Relaxed point defects in Sr3PdAs2 (Pnma)

Each is one defect in a periodic cell, named by the atoms that it adds and removes. Nearby atoms may have rearranged, and its site needn't be the most stable one. Unless it was free, the lattice is the bulk crystal's, which may come from another functional.

One Pd vacancy (As24Pd11Sr36), relaxed in r2SCAN+rVV10:
71
Lattice="0 0 12.0296 12.1993 0 12.0296 0 13.5111 24.0591" pbc="T T T"
As 3.791 1.126 5.899
Sr 2.654 1.126 9.704
As 5.895 1.126 9.77
As 2.367 3.36 11.979
As 9.846 1.126 12.14
Sr 4.675 1.126 12.661
Sr 0.654 5.635 13.53
Sr 0.622 1.126 13.606
Pd 7.655 1.126 13.627
As 6.301 3.38 14.308
Sr 3.409 3.331 15.705
As 0.182 3.422 15.755
As 0.218 7.881 15.776
Pd 1.571 5.648 16.458
Sr 6.771 1.126 16.555
Sr 10.79 1.126 17.375
As 3.737 5.612 17.942
As 8.483 3.376 18.13
Sr 1.445 3.354 18.644
Sr 1.461 7.881 18.688
Sr 5.443 3.358 19.542
Sr 5.433 7.881 19.542
Pd 10.666 3.374 19.627
As 12.007 1.126 20.287
Sr 8.761 1.126 20.374
Sr 8.756 5.623 20.4
Sr 2.648 5.615 21.72
Sr 2.648 10.148 21.72
As 5.875 5.624 21.787
Pd 4.545 3.379 22.478
Pd 4.544 7.881 22.461
Sr 11.539 3.371 22.565
Sr 7.548 3.377 23.427
Sr 7.538 7.881 23.414
As 2.362 7.881 23.96
As 9.82 5.63 24.129
Sr 4.643 5.629 24.706
Sr 4.643 10.134 24.706
Pd 7.64 5.634 25.65
Sr 0.654 10.127 25.56
Pd 7.64 10.129 25.65
As 6.32 7.881 26.334
Sr 9.536 3.397 26.417
Sr 9.548 7.881 26.39
Sr 3.455 7.881 27.722
Sr 3.409 12.432 27.735
As 0.182 12.341 27.784
Pd 1.571 10.115 28.488
Sr 6.759 5.624 28.581
Sr 6.759 10.139 28.581
Sr 10.751 5.643 29.435
Sr 10.751 10.12 29.435
As 3.737 10.151 29.971
As 8.46 7.881 30.186
Sr 1.445 12.409 30.674
Sr 5.443 12.405 31.572
Pd 10.658 7.881 31.673
As 11.995 5.618 32.342
As 11.995 10.144 32.342
Sr 8.756 10.14 32.43
As 5.875 10.139 33.817
Pd 4.545 12.384 34.507
Sr 11.535 7.881 34.585
Sr 11.539 12.392 34.595
Sr 7.548 12.386 35.457
As 2.367 12.403 36.039
As 9.82 10.133 36.158
As 6.301 12.383 38.367
Sr 9.536 12.366 38.446
As 8.483 12.387 42.19
Pd 10.666 12.389 43.686

Rh in place of one Pd atom (As24Pd11RhSr36, charge -1), loosely relaxed in r2SCAN+rVV10:
72
Lattice="0 0 12.0296 12.1993 0 0 0 13.5111 0" pbc="T T T"
As 9.819 1.124 0.092
As 9.816 5.633 0.082
As 9.818 10.124 0.086
Sr 4.627 5.621 0.649
Sr 4.627 10.142 0.648
Sr 4.612 1.127 0.664
Sr 0.698 1.129 1.524
Sr 0.645 5.622 1.494
Sr 0.644 10.144 1.495
Pd 7.632 1.124 1.595
Pd 7.637 5.628 1.59
Pd 7.638 10.134 1.593
As 6.313 3.378 2.27
Sr 9.556 3.372 2.34
As 6.304 7.884 2.274
As 6.311 12.389 2.27
Sr 9.555 12.387 2.343
Sr 9.539 7.879 2.364
Sr 3.418 3.327 3.662
As 0.209 3.37 3.739
As 0.208 7.879 3.734
Sr 3.444 7.882 3.675
As 0.208 12.39 3.74
Sr 3.415 12.431 3.658
Rh 1.549 1.119 4.377
Pd 1.546 5.622 4.414
Pd 1.547 10.137 4.416
Sr 6.733 1.128 4.527
Sr 6.744 5.615 4.517
Sr 6.743 10.155 4.518
Sr 10.794 1.125 5.368
Sr 10.746 5.615 5.371
Sr 10.746 10.144 5.369
As 3.691 1.127 5.949
As 3.72 5.633 5.93
As 3.719 10.131 5.934
As 8.46 3.374 6.117
As 8.455 7.881 6.097
As 8.46 12.389 6.117
Sr 1.454 3.332 6.625
Sr 1.437 7.882 6.647
Sr 1.455 12.431 6.626
Sr 5.407 3.362 7.502
Sr 5.412 7.88 7.511
Sr 5.408 12.399 7.501
Pd 10.651 3.378 7.623
Pd 10.641 7.882 7.604
Pd 10.651 12.382 7.623
As 11.955 1.124 8.324
As 11.97 5.63 8.291
As 11.969 10.132 8.29
Sr 8.731 1.124 8.364
Sr 8.742 5.63 8.369
Sr 8.741 10.133 8.367
Sr 2.643 1.128 9.657
Sr 2.64 5.628 9.653
Sr 2.641 10.14 9.651
As 5.877 1.126 9.773
As 5.873 5.633 9.758
As 5.873 10.132 9.758
Pd 4.548 3.379 10.44
Pd 4.538 7.884 10.446
Pd 4.549 12.389 10.44
Sr 11.519 7.88 10.54
Sr 11.53 3.374 10.559
Sr 11.527 12.384 10.559
Sr 7.548 3.377 11.392
Sr 7.546 7.885 11.391
Sr 7.549 12.389 11.393
As 2.353 3.388 11.909
As 2.349 7.885 11.929
As 2.353 12.38 11.91

Rh in place of one Pd atom (As48Pd23RhSr72, charge +1), relaxed in r2SCAN+rVV10:
144
Lattice="-12.1993 0 12.0296 12.1993 0 12.0296 0 13.5111 12.0296" pbc="T T T"
As 0.245 3.282 3.758
Rh 1.647 1.127 4.465
Sr -1.449 1.127 5.405
As 3.684 1.125 5.874
Sr 1.418 3.362 6.689
Pd -1.57 3.38 7.628
As -0.246 1.128 8.329
As -0.236 5.629 8.295
Sr -3.474 1.128 8.368
As -6.329 1.126 9.745
Sr 2.625 1.127 9.719
Sr 2.631 5.624 9.694
As 5.865 1.125 9.755
Pd 4.544 3.376 10.437
Sr -0.675 7.886 10.54
Sr -0.678 3.381 10.558
Sr -4.644 3.383 11.38
Sr 7.551 3.378 11.387
As 2.367 7.888 11.942
As 2.366 3.385 11.955
As -2.364 1.123 12.134
As 9.822 1.126 12.105
As -2.367 5.637 12.131
As -2.365 10.141 12.131
Sr -7.54 1.125 12.648
Sr -7.539 5.639 12.649
Sr 4.648 1.125 12.674
Sr 4.649 5.628 12.666
Sr -11.506 1.128 13.512
Sr 0.661 1.128 13.525
Sr 0.66 5.646 13.519
Sr 0.656 10.152 13.503
Pd -4.542 1.127 13.613
Pd 7.643 1.124 13.622
Pd -4.549 5.634 13.621
Pd 7.65 5.622 13.628
Pd -4.55 10.139 13.625
As -5.87 3.375 14.282
As 6.321 3.379 14.301
As -5.879 7.884 14.297
As 6.321 7.881 14.296
Sr -2.643 3.381 14.382
Sr 9.55 3.351 14.383
Sr -2.652 7.892 14.389
Sr -2.649 12.406 14.378
Sr -8.757 3.363 15.566
Sr 3.443 12.395 15.565
Sr 3.448 3.385 15.682
Sr -8.749 7.859 15.664
Sr 3.448 7.9 15.661
As 0.22 3.397 15.769
As 0.223 7.936 15.774
As 0.247 12.483 15.787
Pd 1.536 1.125 16.441
Pd -10.676 5.596 16.448
Pd 1.533 5.645 16.445
Sr -5.414 1.126 16.533
Sr -5.443 5.615 16.541
Sr -5.444 10.132 16.547
Pd 1.526 10.165 16.452
Sr 6.756 10.151 16.543
Sr 6.758 1.129 16.553
Sr 6.754 5.637 16.55
Sr -1.454 1.127 17.402
Sr -1.459 5.636 17.405
Sr 10.728 5.61 17.418
Sr -1.47 10.156 17.417
As 3.722 1.125 17.941
As -8.496 5.567 17.909
As 3.717 5.662 17.935
As -8.483 10.1 17.938
As 3.706 10.196 17.908
As -3.734 3.378 18.133
As 8.459 3.381 18.139
As -3.735 7.883 18.124
As 8.462 7.886 18.124
As -3.741 12.387 18.14
Sr 1.448 3.385 18.68
Sr -10.763 7.866 18.691
Sr 1.439 7.901 18.691
Sr 1.42 12.408 18.719
Sr -6.76 3.368 19.54
Sr 5.423 3.383 19.525
Sr -6.771 7.864 19.524
Sr 5.428 7.897 19.525
Sr -6.775 12.379 19.524
Sr 5.438 12.395 19.541
Pd -1.55 3.383 19.632
Pd -1.558 7.887 19.635
Pd 10.638 7.879 19.634
Pd -1.569 12.387 19.659
As -0.222 1.127 20.308
As -0.228 5.635 20.312
As -0.235 10.136 20.323
Sr -3.453 1.129 20.403
Sr -3.464 5.629 20.387
Sr 8.728 5.639 20.396
Sr -3.47 10.127 20.395
Sr 8.736 10.137 20.391
Sr 2.643 1.127 21.702
Sr 2.639 5.636 21.702
Sr -9.56 10.13 21.702
Sr 2.631 10.142 21.724
As -6.332 5.623 21.776
As 5.87 5.639 21.773
As -6.327 10.123 21.771
As 5.867 10.14 21.777
Pd 4.55 3.383 22.453
Pd -7.656 7.874 22.452
Pd 4.543 7.893 22.453
Pd -7.645 12.382 22.451
Pd 4.542 12.389 22.468
Sr -0.672 3.371 22.563
Sr -0.674 7.875 22.569
Sr -0.677 12.38 22.587
Sr 11.527 12.391 22.563
Sr -4.647 7.875 23.415
Sr 7.552 7.891 23.417
Sr -4.644 12.384 23.409
Sr 7.55 12.388 23.417
As 2.376 3.384 23.968
As 2.366 7.878 23.972
As -9.82 12.381 23.967
As 2.366 12.38 23.985
As -2.364 5.621 24.167
As -2.366 10.121 24.165
Sr -7.54 10.122 24.676
Sr 4.651 10.133 24.697
Sr 0.658 5.614 25.531
Pd -4.549 10.128 25.648
Sr 0.664 10.121 25.551
As -5.868 12.385 26.313
As 6.321 12.388 26.332
Sr -2.65 7.868 26.424
Sr -2.642 12.379 26.412
Sr 3.449 12.375 27.714
As 0.221 7.83 27.804
As 0.219 12.368 27.802
Pd 1.532 10.115 28.478
Sr -1.459 10.129 29.435
As -3.735 12.39 30.164
Sr 1.446 12.383 30.711
Pd -1.553 12.385 31.662
As -0.229 10.129 32.342

One interstitial H atom (As16HPd8Sr24), relaxed in r2SCAN+rVV10 with the lattice free:
49
Lattice="0 8.9256 0 -0.0076 0 12.196 12.1982 -13.3883 -12.2033" pbc="T T T"
Sr 10.72 -7.819 -6.741
Sr 10.722 -3.356 -6.719
As 8.435 -5.588 -5.985
As 8.435 -1.123 -5.985
Sr 5.41 -5.585 -4.575
Sr 5.41 -1.127 -4.575
Pd 10.617 -10.05 -4.479
Pd 10.617 -5.587 -4.479
As 11.922 -12.281 -3.779
As 11.928 -7.819 -3.805
Sr 8.707 -7.819 -3.725
Sr 8.707 -3.356 -3.716
Sr 2.64 1.107 -2.442
Sr 2.626 5.57 -2.431
As 5.867 -3.356 -2.291
As 5.878 1.107 -2.29
Pd 4.557 -1.121 -1.621
Pd 4.557 3.335 -1.621
Sr 11.52 -10.06 -1.515
Sr 11.52 -5.577 -1.515
Sr 7.545 -5.593 -0.623
Sr 7.545 -1.119 -0.623
As 2.339 -1.155 -0.215
As 2.339 3.369 -0.215
As 9.832 -7.819 0.112
As 9.83 -3.356 0.099
Sr 4.629 -3.356 0.642
Sr 4.603 1.107 0.668
Sr 0.694 5.57 1.504
Pd 7.645 -7.819 1.635
Pd 7.648 -3.356 1.62
Sr 0.846 1.107 1.557
As 6.343 -5.576 2.304
As 6.343 -1.135 2.304
Sr 9.586 -10.061 2.351
Sr 9.586 -5.576 2.351
H 3.128 1.107 2.533
Sr 3.449 -0.993 3.71
Sr 3.449 3.207 3.71
As 0.218 3.367 3.807
As 0.218 7.773 3.807
Pd 1.58 5.57 4.477
Sr 6.73 -3.356 4.574
Pd 1.42 1.107 4.609
Sr 6.76 1.107 4.582
As 3.721 -3.356 5.976
As 3.647 1.107 6.142
Sr 1.407 -1.135 6.749
Sr 1.407 3.349 6.749

One interstitial H atom (As24HPd12Sr36, charge +1), loosely relaxed in r2SCAN+rVV10:
73
Lattice="0 0 12.0296 12.1993 0 0 0 13.5111 0" pbc="T T T"
As 9.78 1.123 0.009
As 9.844 5.636 0.129
As 9.845 10.12 0.129
Sr 4.627 10.123 0.65
Sr 4.582 1.123 0.678
Sr 4.626 5.635 0.65
Sr 0.648 1.128 1.481
Pd 7.61 1.122 1.487
Sr 0.666 5.631 1.486
Sr 0.665 10.134 1.485
Pd 7.643 5.638 1.608
Pd 7.644 10.123 1.607
As 6.308 3.368 2.256
Sr 9.549 3.35 2.341
As 6.311 7.882 2.268
As 6.308 12.395 2.255
Sr 9.548 12.408 2.34
Sr 9.557 7.88 2.382
As 0.242 3.356 3.737
Sr 3.47 3.373 3.708
As 0.232 7.881 3.739
Sr 3.45 7.881 3.667
As 0.241 12.406 3.737
Sr 3.47 12.388 3.71
Pd 1.572 1.126 4.448
Pd 1.536 5.619 4.409
Pd 1.534 10.144 4.408
Sr 6.774 1.126 4.512
Sr 6.772 5.634 4.509
Sr 6.771 10.13 4.508
Sr 10.76 1.125 5.383
Sr 10.751 5.622 5.364
Sr 10.751 10.137 5.365
As 3.724 5.634 5.922
As 3.723 10.126 5.923
As 3.766 1.125 6.032
As 8.464 3.368 6.114
As 8.476 7.88 6.081
As 8.464 12.392 6.114
Sr 1.446 7.883 6.648
Sr 1.45 3.389 6.671
Sr 1.451 12.375 6.672
Sr 5.441 3.459 7.486
Sr 5.422 7.879 7.497
Sr 5.44 12.298 7.486
Pd 10.652 3.388 7.607
Pd 10.657 7.88 7.601
Pd 10.652 12.374 7.607
As 11.976 1.125 8.283
Sr 8.743 5.646 8.333
As 11.967 5.635 8.29
Sr 8.743 10.114 8.333
As 11.966 10.126 8.289
Sr 8.796 1.126 8.384
Sr 2.582 1.126 9.68
Sr 2.631 5.647 9.672
Sr 2.631 10.117 9.671
As 5.838 1.122 9.768
As 5.874 5.636 9.759
As 5.873 10.121 9.759
Pd 4.55 3.374 10.427
Pd 4.554 7.88 10.441
Pd 4.55 12.388 10.426
Sr 11.53 3.389 10.533
Sr 11.531 7.879 10.547
Sr 11.531 12.368 10.534
H 6.696 1.123 11.121
Sr 7.582 3.502 11.398
Sr 7.559 7.881 11.402
Sr 7.581 12.26 11.397
As 2.364 3.375 11.908
As 2.365 7.883 11.933
As 2.363 12.391 11.906

One interstitial H atom (As24HPd12Sr36, charge -1), loosely relaxed in r2SCAN+rVV10:
73
Lattice="0 0 12.0296 12.1993 0 0 0 13.5111 0" pbc="T T T"
As 9.816 1.149 0.095
As 9.818 5.658 0.084
As 9.823 10.154 0.089
Sr 4.593 1.153 0.648
Sr 4.623 5.634 0.641
Sr 4.622 10.179 0.641
Sr 0.799 1.155 1.51
Sr 0.659 5.65 1.47
Sr 0.66 10.17 1.471
Pd 7.622 1.149 1.603
Pd 7.64 5.647 1.593
Pd 7.639 10.166 1.592
As 6.32 3.412 2.276
Sr 9.559 3.383 2.328
As 6.302 7.908 2.259
Sr 9.533 7.905 2.348
As 6.318 12.404 2.278
Sr 9.557 12.428 2.33
H 3.091 1.148 2.501
Sr 3.431 3.278 3.665
As 0.191 3.425 3.737
As 0.208 7.907 3.728
Sr 3.439 7.909 3.65
As 0.19 12.39 3.737
Sr 3.426 12.538 3.658
Pd 1.549 5.636 4.399
Pd 1.549 10.179 4.403
Pd 1.415 1.152 4.533
Sr 6.749 1.157 4.524
Sr 6.736 5.644 4.506
Sr 6.738 10.17 4.505
Sr 10.727 1.151 5.389
Sr 10.718 5.649 5.363
Sr 10.721 10.161 5.36
As 3.714 5.654 5.912
As 3.716 10.163 5.913
As 3.654 1.15 6.075
As 8.438 3.405 6.116
As 8.443 7.908 6.09
As 8.44 12.409 6.111
Sr 1.436 7.908 6.627
Sr 1.419 3.409 6.668
Sr 1.415 12.411 6.665
Sr 5.406 3.403 7.513
Sr 5.409 7.905 7.502
Sr 5.407 12.412 7.518
Pd 10.628 3.408 7.62
Pd 10.627 7.907 7.599
Pd 10.629 12.407 7.617
As 11.927 1.151 8.32
As 11.953 5.669 8.28
As 11.951 10.145 8.281
Sr 8.723 1.15 8.375
Sr 8.731 5.657 8.355
Sr 8.726 10.163 8.359
Sr 2.651 1.155 9.616
Sr 2.636 5.671 9.644
Sr 2.638 10.145 9.644
As 5.887 1.152 9.763
As 5.877 5.666 9.757
As 5.876 10.149 9.755
Pd 4.552 3.408 10.42
Pd 4.54 7.909 10.444
Pd 4.553 12.412 10.423
Sr 11.526 3.388 10.549
Sr 11.527 7.907 10.544
Sr 11.523 12.422 10.549
Sr 7.536 3.394 11.395
Sr 7.539 7.912 11.397
Sr 7.54 12.422 11.393
As 2.327 3.45 11.822
As 2.326 12.372 11.821
As 2.36 7.91 11.937

One interstitial P atom (As24PPd12Sr36, charge -3), loosely relaxed in r2SCAN+rVV10:
73
Lattice="0 0 12.0296 12.1993 0 0 0 13.5111 0" pbc="T T T"
As 9.876 5.642 0.048
As 9.887 1.12 0.111
As 9.878 10.11 0.055
Sr 4.688 5.678 0.561
Sr 4.69 10.091 0.571
Sr 4.693 1.113 0.656
Sr 0.636 5.648 1.455
Sr 0.65 10.114 1.458
Sr 0.957 1.123 1.621
Pd 7.658 1.12 1.586
Pd 7.713 5.644 1.559
Pd 7.732 10.105 1.566
As 6.399 3.488 2.211
As 6.319 7.88 2.247
As 6.403 12.263 2.217
Sr 9.576 3.338 2.339
Sr 9.575 12.41 2.348
Sr 9.551 7.868 2.35
P 3.621 1.14 3.253
Sr 3.371 3.791 3.353
Sr 3.376 11.993 3.405
As 0.181 7.877 3.718
Sr 3.443 7.892 3.681
As 0.17 3.405 3.76
As 0.167 12.352 3.768
Sr 6.419 1.129 4.407
Sr 6.749 5.62 4.49
Pd 1.46 5.735 4.475
Pd 1.452 10.029 4.483
Sr 6.743 10.134 4.498
Pd 1.657 1.163 4.591
Sr 10.74 1.123 5.358
Sr 10.697 5.598 5.364
Sr 10.701 10.148 5.36
As 3.697 5.652 5.98
As 3.692 10.098 5.999
As 8.399 3.376 6.085
As 8.437 7.875 6.074
As 8.402 12.377 6.08
As 3.532 1.106 6.523
Sr 1.416 3.372 6.648
Sr 1.409 7.879 6.685
Sr 1.399 12.39 6.65
Sr 5.4 3.365 7.531
Sr 5.43 7.874 7.492
Sr 5.401 12.379 7.536
Pd 10.601 3.371 7.617
Pd 10.608 7.877 7.585
Pd 10.595 12.382 7.612
Sr 8.675 1.12 8.292
As 11.859 1.122 8.33
Sr 8.734 5.615 8.35
As 11.94 5.625 8.273
Sr 8.731 10.139 8.347
As 11.934 10.127 8.276
Sr 2.645 1.126 9.646
Sr 2.657 5.61 9.592
Sr 2.661 10.149 9.584
As 5.918 5.642 9.738
As 5.92 10.111 9.745
As 5.939 1.122 9.779
Pd 4.552 7.879 10.387
Sr 11.557 3.343 10.549
Pd 4.582 3.384 10.452
Sr 11.569 7.876 10.501
Pd 4.584 12.377 10.453
Sr 11.558 12.407 10.544
Sr 7.591 3.355 11.368
Sr 7.594 7.881 11.368
Sr 7.59 12.403 11.376
As 2.352 3.464 11.858
As 2.352 7.885 11.852
As 2.35 12.302 11.851

One interstitial P atom (As24PPd12Sr36, charge -1), loosely relaxed in r2SCAN+rVV10:
73
Lattice="0 0 12.0296 12.1993 0 0 0 13.5111 0" pbc="T T T"
As 9.825 1.098 0.038
As 9.822 5.639 0.036
As 9.907 10.124 0.057
Sr 4.823 0.924 0.682
Sr 4.819 5.818 0.676
Sr 4.709 10.126 0.652
P 3.264 3.371 0.882
Sr 0.872 1.251 1.427
Sr 0.865 5.499 1.426
Sr 0.732 10.128 1.454
Pd 7.76 10.123 1.601
Pd 7.727 1.122 1.654
Pd 7.724 5.616 1.653
Sr 9.71 3.369 2.23
Sr 9.652 7.848 2.303
As 6.419 7.922 2.319
As 6.42 12.329 2.32
Sr 9.653 12.398 2.304
As 6.543 3.369 2.464
Sr 3.503 7.849 3.686
As 0.275 7.86 3.691
As 0.278 12.395 3.691
Sr 3.504 12.404 3.686
As 0.268 3.373 3.764
Sr 3.568 3.371 3.796
Pd 1.589 10.124 4.376
Pd 1.571 1.123 4.453
Pd 1.568 5.62 4.455
Sr 6.818 10.126 4.54
Sr 6.821 1.111 4.585
Sr 6.825 5.632 4.585
Sr 10.756 1.13 5.343
Sr 10.752 5.609 5.339
Sr 10.775 10.124 5.349
As 3.764 10.127 5.914
As 3.74 1.09 6.001
As 3.737 5.654 5.999
As 8.49 7.887 6.129
As 8.493 12.363 6.127
As 8.437 3.368 6.203
Sr 1.446 7.898 6.616
Sr 1.45 12.36 6.618
Sr 1.45 3.372 6.718
Pd 10.635 3.371 7.544
Sr 5.473 7.887 7.503
Sr 5.471 12.363 7.503
Sr 5.438 3.369 7.591
Pd 10.669 7.886 7.594
Pd 10.674 12.362 7.593
As 11.969 1.077 8.217
As 11.968 5.662 8.215
As 12.016 10.124 8.278
Sr 8.746 1.097 8.379
Sr 8.744 5.641 8.382
Sr 8.807 10.125 8.383
Sr 2.695 1.016 9.504
Sr 2.696 5.737 9.498
Sr 2.687 10.13 9.656
As 5.871 1.143 9.78
As 5.869 5.597 9.777
As 5.947 10.126 9.753
Sr 11.238 3.367 10.387
Pd 4.635 7.931 10.412
Pd 4.635 12.325 10.412
Sr 11.601 7.827 10.521
Sr 11.603 12.42 10.522
Pd 4.363 3.377 10.641
As 1.772 3.382 11.181
Sr 7.621 7.889 11.395
Sr 7.622 12.365 11.396
Sr 7.416 3.372 11.454
As 2.434 7.879 11.902
As 2.433 12.382 11.902

One interstitial N atom (As24NPd12Sr36, charge -3), loosely relaxed in r2SCAN+rVV10:
73
Lattice="0 0 12.0296 12.1993 0 0 0 13.5111 0" pbc="T T T"
As 9.809 1.119 0.054
As 9.854 5.643 0.077
As 9.86 10.11 0.078
Sr 4.63 5.593 0.634
Sr 4.635 10.166 0.637
Sr 4.546 1.121 0.771
Sr 0.992 1.122 1.528
Sr 0.684 5.602 1.47
Sr 0.682 10.155 1.473
Pd 7.641 1.122 1.618
Pd 7.684 5.631 1.595
Pd 7.691 10.129 1.598
Sr 9.614 3.337 2.283
As 6.39 3.427 2.281
As 6.31 7.882 2.259
As 6.39 12.332 2.283
Sr 9.616 12.417 2.288
Sr 9.554 7.878 2.354
N 3.102 1.124 2.631
Sr 3.478 3.203 3.666
As 0.221 7.878 3.713
Sr 3.457 7.88 3.681
Sr 3.48 12.563 3.672
As 0.176 3.428 3.751
As 0.177 12.328 3.753
Pd 1.575 5.622 4.422
Pd 1.574 10.137 4.424
Pd 1.507 1.126 4.505
Sr 6.675 1.124 4.498
Sr 6.727 5.615 4.511
Sr 6.728 10.145 4.518
Sr 10.789 1.121 5.372
Sr 10.724 5.614 5.357
Sr 10.722 10.136 5.351
As 3.713 5.653 5.991
As 3.713 10.105 5.989
As 8.417 3.374 6.127
As 8.444 7.874 6.075
As 8.422 12.385 6.123
As 3.628 1.12 6.246
Sr 1.416 7.878 6.618
Sr 1.403 3.337 6.652
Sr 1.406 12.421 6.659
Sr 5.411 3.364 7.543
Sr 5.443 7.879 7.516
Sr 5.415 12.387 7.541
Pd 10.62 3.378 7.614
Pd 10.617 7.876 7.593
Pd 10.623 12.379 7.611
As 11.893 1.124 8.345
As 11.95 5.648 8.267
As 11.947 10.105 8.264
Sr 8.722 1.122 8.382
Sr 8.743 5.623 8.37
Sr 8.739 10.135 8.368
Sr 2.674 1.128 9.604
Sr 2.67 5.672 9.577
Sr 2.668 10.09 9.572
As 5.91 1.121 9.787
As 5.912 5.648 9.767
As 5.913 10.107 9.771
Pd 4.576 3.383 10.428
Pd 4.576 12.372 10.428
Sr 11.529 3.352 10.546
Pd 4.563 7.88 10.467
Sr 11.555 7.876 10.537
Sr 11.526 12.399 10.542
Sr 7.545 3.352 11.398
Sr 7.569 7.883 11.403
Sr 7.547 12.41 11.398
As 2.303 3.481 11.682
As 2.299 12.286 11.679
As 2.378 7.887 11.939

One interstitial N atom (As24NPd12Sr36, charge -1), loosely relaxed in r2SCAN+rVV10:
73
Lattice="0 0 12.0296 12.1993 0 0 0 13.5111 0" pbc="T T T"
As 9.798 1.18 0.067
As 9.853 5.658 0.055
As 9.803 10.141 0.069
As 2.928 12.42 0.426
Sr 4.658 5.664 0.626
Sr 4.806 1.316 0.682
Sr 4.807 9.997 0.685
Sr 0.704 0.963 1.372
Sr 0.715 10.355 1.366
Sr 0.669 5.664 1.485
Pd 7.69 1.17 1.619
Pd 7.701 5.66 1.591
Pd 7.692 10.145 1.617
Sr 9.616 3.404 2.318
As 6.379 3.465 2.309
As 6.379 7.859 2.309
Sr 9.612 7.911 2.321
As 6.384 12.413 2.288
Sr 9.573 12.416 2.346
Sr 3.444 3.411 3.648
Sr 3.448 7.913 3.649
Sr 3.489 12.415 3.639
As 0.234 3.405 3.726
As 0.233 7.919 3.724
As 0.205 12.415 3.746
Pd 1.526 1.16 4.383
Pd 1.562 5.661 4.431
Pd 1.526 10.157 4.386
Sr 6.784 1.164 4.531
Sr 6.784 10.16 4.528
Sr 6.786 5.664 4.558
Sr 10.745 1.166 5.359
Sr 10.771 5.659 5.37
Sr 10.745 10.153 5.361
As 3.755 1.159 5.835
As 3.755 10.164 5.841
As 3.725 5.664 5.945
As 8.469 3.415 6.132
As 8.466 7.908 6.13
As 8.453 12.413 6.107
Sr 1.477 12.42 6.615
Sr 1.491 3.351 6.682
Sr 1.488 7.974 6.682
Sr 5.395 3.376 7.516
Sr 5.394 7.941 7.517
Sr 5.404 12.418 7.489
Pd 10.666 3.409 7.612
Pd 10.665 7.914 7.611
Pd 10.635 12.415 7.553
As 11.987 1.145 8.268
As 11.991 5.659 8.281
As 11.993 10.176 8.267
Sr 8.736 1.158 8.354
Sr 8.748 5.661 8.362
Sr 8.74 10.162 8.351
As 5.849 1.163 9.727
Sr 2.646 5.663 9.652
As 5.85 10.158 9.727
As 5.866 5.659 9.761
Sr 2.482 0.891 10.015
Sr 2.479 10.435 10.019
Pd 4.502 3.382 10.415
Pd 4.504 7.941 10.414
Sr 11.557 3.394 10.535
Sr 11.562 7.923 10.532
Pd 4.718 12.418 10.546
Sr 11.346 12.42 10.491
Sr 7.562 3.434 11.366
Sr 7.559 7.889 11.373
Sr 7.57 12.417 11.411
N 1.24 12.424 11.574
As 2.361 3.397 11.939
As 2.361 7.926 11.937

One interstitial N atom (As24NPd12Sr36, charge -2, atomic moments summing to 0.7 μB), loosely relaxed in r2SCAN+rVV10:
73
Lattice="0 0 12.0296 12.1993 0 0 0 13.5111 0" pbc="T T T"
As 9.813 1.117 0.041
As 9.849 5.634 0.074
As 9.851 10.118 0.076
Sr 4.631 5.595 0.629
Sr 4.631 10.165 0.63
Sr 4.487 1.119 0.814
Sr 0.934 1.125 1.515
Sr 0.676 5.609 1.465
Sr 0.679 10.156 1.461
Pd 7.622 1.12 1.601
Pd 7.675 5.628 1.593
Pd 7.682 10.13 1.595
Sr 9.603 3.333 2.281
As 6.382 3.416 2.278
As 6.31 7.882 2.261
As 6.379 12.34 2.282
Sr 9.6 12.418 2.29
Sr 9.56 7.876 2.351
N 3.051 1.12 2.724
Sr 3.499 3.277 3.662
As 0.224 7.879 3.714
Sr 3.45 7.88 3.681
Sr 3.5 12.48 3.673
As 0.188 3.403 3.758
As 0.19 12.357 3.753
Pd 1.56 5.623 4.416
Pd 1.559 10.14 4.416
Pd 1.61 1.125 4.487
Sr 6.689 1.126 4.5
Sr 6.752 5.619 4.518
Sr 6.758 10.141 4.521
Sr 10.719 5.614 5.347
Sr 10.717 10.14 5.343
Sr 10.742 1.122 5.36
As 3.716 5.65 5.977
As 3.717 10.108 5.978
As 8.422 3.372 6.128
As 8.457 7.875 6.078
As 8.43 12.386 6.12
As 3.657 1.123 6.199
Sr 1.422 7.877 6.621
Sr 1.433 3.375 6.665
Sr 1.432 12.386 6.667
Sr 5.458 7.877 7.518
Sr 5.422 3.377 7.55
Pd 10.627 3.376 7.603
Pd 10.624 7.877 7.592
Sr 5.427 12.377 7.551
Pd 10.63 12.382 7.599
As 11.928 1.123 8.287
As 11.951 5.645 8.265
As 11.951 10.108 8.263
Sr 8.73 1.12 8.391
Sr 8.734 5.625 8.372
Sr 8.732 10.135 8.366
Sr 2.668 1.125 9.609
Sr 2.664 5.658 9.604
Sr 2.665 10.105 9.604
As 5.894 1.123 9.795
As 5.903 5.639 9.769
As 5.904 10.115 9.77
Pd 4.56 3.372 10.437
Pd 4.564 12.384 10.435
Sr 11.538 3.354 10.525
Pd 4.565 7.879 10.46
Sr 11.554 7.876 10.542
Sr 11.539 12.394 10.525
Sr 7.527 3.354 11.396
Sr 7.571 7.881 11.391
Sr 7.529 12.405 11.397
As 2.297 3.467 11.72
As 2.297 12.306 11.712
As 2.38 7.882 11.937
